Relaxed structures: Fm-3m Pd(111) on C2/c PrNbO4(010)

13 cells of Pd(111) on 3 of PrNbO4(010), with [2-31] along [100]; the film is strained by +1.6% and −1.8% in the plane and +0.3% along its normal. The learned potential PET-MAD placed the film on the substrate, for up to three pairs of terminations. DFT then relaxed up to 6 Å on each side of the interface, with the rest of the substrate held and the rest of the film rigid, and the same atoms of each slab alone.

The interface (Nb24O96Pd78Pr24), relaxed in r2SCAN+rVV10:
222
Lattice="-4.8233 5.4778 0 -10.7467 -5.4778 0 0 0 50.4" pbc="T T F"
O -10.426 -4.409 7.675
O -13.297 -1.049 7.675
O -8.107 -1.049 7.675
O -2.917 -1.049 7.675
O -10.059 1.069 7.675
O -4.869 1.069 7.675
Pr -11.864 -2.734 8.55
Pr -6.674 -2.734 8.55
Pr -6.308 2.744 8.55
Nb -14.275 0.007 8.792
Nb -9.085 0.007 8.792
Nb -3.895 0.007 8.792
O -10.306 -1.263 9.597
O -5.116 -1.263 9.597
O -13.045 1.27 9.598
O -7.855 1.27 9.598
O -2.665 1.27 9.598
O -4.75 4.215 9.597
O -10.895 -4.149 10.396
O -12.824 -1.324 10.396
O -7.634 -1.324 10.396
O -10.528 1.328 10.396
O -5.338 1.328 10.396
O -7.267 4.154 10.396
Nb -11.677 0.003 11.178
Nb -6.487 0.003 11.178
Nb -1.297 0.003 11.178
Pr -9.264 -2.735 11.489
Pr -8.897 2.743 11.489
Pr -3.707 2.743 11.489
O -10.498 -0.818 12.347
O -5.308 -0.818 12.347
O -12.862 0.819 12.345
O -7.672 0.819 12.345
O -2.482 0.819 12.345
O -4.941 4.66 12.347
O -10.666 -3.567 13.393
O -13.056 -1.91 13.393
O -7.866 -1.91 13.393
O -10.299 1.91 13.393
O -5.109 1.91 13.393
O -7.499 3.568 13.393
Pr -14.272 0 14.28
Pr -9.082 0 14.28
Pr -3.893 0 14.28
Nb -11.861 -2.739 14.539
Nb -6.671 -2.739 14.539
Nb -6.304 2.739 14.539
O -10.753 -1.425 15.374
O -5.563 -1.425 15.374
O -12.602 1.425 15.374
O -7.412 1.425 15.374
O -2.222 1.425 15.374
O -5.196 4.053 15.374
O -10.374 -4.053 16.121
O -13.348 -1.425 16.121
O -8.158 -1.425 16.121
O -2.968 -1.425 16.121
O -10.007 1.425 16.121
O -4.817 1.425 16.121
Nb -9.266 -2.739 16.956
Nb -8.899 2.739 16.956
Nb -3.709 2.739 16.956
Pr -11.677 0 17.215
Pr -6.487 0 17.215
Pr -1.297 0 17.215
O -8.071 -3.567 18.101
O -10.461 -1.91 18.101
O -5.271 -1.91 18.101
O -7.704 1.91 18.101
O -2.514 1.91 18.101
O -4.904 3.568 18.101
O -10.644 -4.649 19.082
O -13.078 -0.829 19.082
O -7.888 -0.829 19.082
O -2.698 -0.829 19.082
O -10.277 0.829 19.082
O -5.087 0.829 19.082
Pr -11.861 -2.739 19.969
Pr -6.671 -2.739 19.969
Pr -6.304 2.739 19.969
Nb -14.272 0 20.228
Nb -9.082 0 20.228
Nb -3.893 0 20.228
O -8.341 -4.164 21.063
O -10.19 -1.314 21.063
O -5 -1.314 21.063
O -7.975 1.314 21.063
O -2.785 1.314 21.063
O -4.634 4.164 21.063
O -10.936 -4.164 21.809
O -12.785 -1.314 21.809
O -7.595 -1.314 21.809
O -10.57 1.314 21.809
O -5.38 1.314 21.809
O -7.229 4.164 21.809
Nb -11.677 0 22.644
Nb -6.487 0 22.644
Nb -1.297 0 22.644
Pr -9.266 -2.739 22.904
Pr -8.899 2.739 22.904
Pr -3.709 2.739 22.904
O -10.483 -0.829 23.79
O -5.293 -0.829 23.79
O -12.872 0.829 23.79
O -7.682 0.829 23.79
O -2.492 0.829 23.79
O -4.926 4.649 23.79
O -13.023 -1.904 24.74
O -10.672 -3.58 24.761
O -7.844 -1.9 24.783
O -10.305 1.904 24.781
O -5.117 1.912 24.807
O -7.481 3.582 24.799
Pr -14.266 0 25.645
Pr -9.062 0.001 25.663
Pr -3.89 0.01 25.675
Nb -11.852 -2.73 25.916
Nb -6.663 -2.735 25.933
Nb -6.298 2.752 25.956
O -10.623 -1.49 26.728
O -12.662 1.466 26.743
O -2.292 1.475 26.737
O -5.485 -1.458 26.753
O -7.467 1.476 26.768
O -5.104 4.007 26.788
O -13.148 -1.435 27.398
O -10.472 -4.081 27.48
O -2.88 -1.369 27.527
O -10.082 1.396 27.497
O -8.049 -1.416 27.553
O -4.897 1.445 27.588
Nb -9.269 -2.765 28.245
Nb -3.603 2.748 28.219
Nb -8.934 2.78 28.232
Pr -11.647 -0.013 28.592
Pr -6.509 0.046 28.678
Pr -1.239 -0.039 28.658
O -8.273 -3.791 29.41
O -10.359 -1.855 29.419
O -5.256 -1.86 29.403
O -2.535 1.812 29.391
O -7.827 1.92 29.421
O -4.356 3.936 29.418
Pd -11.308 -1.536 31.428
Pd -14.138 -1.123 31.423
Pd -12.394 1.044 31.434
Pd -5.752 -2.372 31.477
Pd -4.041 -0.292 31.521
Pd -9.604 0.543 31.513
Pd -2.345 1.835 31.51
Pd -5.102 2.219 31.541
Pd -7.824 2.593 31.511
Pd -10.336 -4.109 31.565
Pd -8.547 -1.934 31.601
Pd -6.793 0.112 31.58
Pd -6.161 4.76 31.566
Pd -12.591 -0.634 33.617
Pd -10.87 1.482 33.711
Pd -8.795 -3.592 33.8
Pd -11.565 -3.157 33.759
Pd -4.259 -1.915 33.761
Pd -7.033 -1.486 33.793
Pd -9.832 -1.057 33.793
Pd -15.352 -0.223 33.789
Pd -2.549 0.226 33.795
Pd -5.291 0.631 33.799
Pd -8.09 1.025 33.809
Pd -3.576 2.751 33.77
Pd -6.356 3.143 33.795
Pd -7.267 -3.086 36
Pd -10.04 -2.664 36.015
Pd -12.796 -2.222 35.972
Pd -2.772 -1.393 36.011
Pd -5.525 -0.975 35.997
Pd -8.304 -0.563 36.026
Pd -11.085 -0.129 35.966
Pd -13.816 0.274 35.983
Pd -1.022 0.718 36.013
Pd -3.784 1.149 36.019
Pd -6.564 1.549 36.016
Pd -9.344 1.973 35.995
Pd -4.826 3.661 36.008
Pd -10.247 -4.237 38.237
Pd -5.743 -2.552 38.237
Pd -8.51 -2.13 38.237
Pd -11.276 -1.709 38.237
Pd -14.042 -1.288 38.237
Pd -4.005 -0.445 38.237
Pd -6.772 -0.023 38.237
Pd -9.538 0.398 38.237
Pd -12.304 0.819 38.237
Pd -2.267 1.662 38.237
Pd -5.034 2.083 38.237
Pd -7.8 2.505 38.237
Pd -6.062 4.612 38.237
Pd -8.754 -3.723 40.459
Pd -11.52 -3.302 40.459
Pd -4.249 -2.038 40.459
Pd -7.016 -1.617 40.459
Pd -9.782 -1.195 40.459
Pd -12.549 -0.774 40.459
Pd -2.511 0.069 40.459
Pd -5.278 0.49 40.459
Pd -8.044 0.912 40.459
Pd -10.811 1.333 40.459
Pd -3.54 2.597 40.459
Pd -6.306 3.018 40.459
Pd -4.568 5.125 40.459
Pd -7.258 -3.211 42.716
Pd -10.024 -2.79 42.716
Pd -12.791 -2.368 42.716
Pd -5.52 -1.104 42.716
Pd -8.286 -0.683 42.716
Pd -11.053 -0.261 42.716
Pd -13.819 0.16 42.716
Pd -1.015 0.581 42.716
Pd -3.782 1.003 42.716
Pd -6.548 1.424 42.716
Pd -9.315 1.845 42.716
Pd -4.81 3.531 42.716
Pd -7.577 3.952 42.716

The strained slab of Fm-3m Pd(111) alone (Pd78), relaxed in r2SCAN+rVV10:
78
Lattice="-4.8233 5.4778 0 -10.7467 -5.4778 0 0 0 25.6" pbc="T T F"
Pd -10.236 -4.064 7.205
Pd -5.73 -2.379 7.207
Pd -8.495 -1.959 7.205
Pd -11.263 -1.537 7.206
Pd -14.028 -1.113 7.206
Pd -3.993 -0.272 7.204
Pd -6.759 0.15 7.206
Pd -9.525 0.57 7.204
Pd -12.289 0.992 7.206
Pd -2.256 1.835 7.202
Pd -5.02 2.258 7.205
Pd -7.786 2.678 7.205
Pd -6.049 4.785 7.204
Pd -8.75 -3.562 9.462
Pd -11.514 -3.14 9.465
Pd -4.245 -1.874 9.462
Pd -7.012 -1.454 9.463
Pd -9.777 -1.033 9.462
Pd -12.543 -0.612 9.464
Pd -15.311 -0.191 9.463
Pd -2.506 0.233 9.461
Pd -5.272 0.653 9.462
Pd -8.041 1.074 9.463
Pd -10.806 1.496 9.463
Pd -3.534 2.76 9.461
Pd -6.302 3.18 9.462
Pd -7.26 -3.057 11.69
Pd -10.025 -2.636 11.691
Pd -12.792 -2.215 11.69
Pd -2.755 -1.372 11.689
Pd -5.522 -0.95 11.69
Pd -8.289 -0.529 11.691
Pd -11.054 -0.108 11.69
Pd -13.821 0.313 11.69
Pd -1.018 0.734 11.691
Pd -3.784 1.156 11.69
Pd -6.55 1.577 11.69
Pd -9.317 2 11.69
Pd -4.812 3.684 11.69
Pd -10.27 -4.234 13.919
Pd -5.766 -2.549 13.919
Pd -8.532 -2.127 13.919
Pd -11.298 -1.706 13.919
Pd -14.065 -1.284 13.919
Pd -4.028 -0.442 13.919
Pd -6.794 -0.02 13.919
Pd -9.56 0.401 13.919
Pd -12.327 0.822 13.919
Pd -2.29 1.665 13.919
Pd -5.056 2.087 13.919
Pd -7.822 2.508 13.919
Pd -6.085 4.615 13.919
Pd -8.776 -3.72 16.142
Pd -11.543 -3.299 16.142
Pd -4.272 -2.035 16.142
Pd -7.038 -1.613 16.142
Pd -9.805 -1.192 16.142
Pd -12.571 -0.771 16.142
Pd -2.534 0.072 16.142
Pd -5.3 0.494 16.142
Pd -8.067 0.915 16.142
Pd -10.833 1.336 16.142
Pd -3.562 2.6 16.142
Pd -6.329 3.022 16.142
Pd -4.591 5.129 16.142
Pd -7.28 -3.208 18.398
Pd -10.047 -2.786 18.398
Pd -12.813 -2.365 18.398
Pd -5.542 -1.101 18.398
Pd -8.309 -0.68 18.398
Pd -11.075 -0.258 18.398
Pd -13.841 0.163 18.398
Pd -1.038 0.585 18.398
Pd -3.804 1.006 18.398
Pd -6.571 1.427 18.398
Pd -9.337 1.849 18.398
Pd -4.833 3.534 18.398
Pd -7.599 3.955 18.398
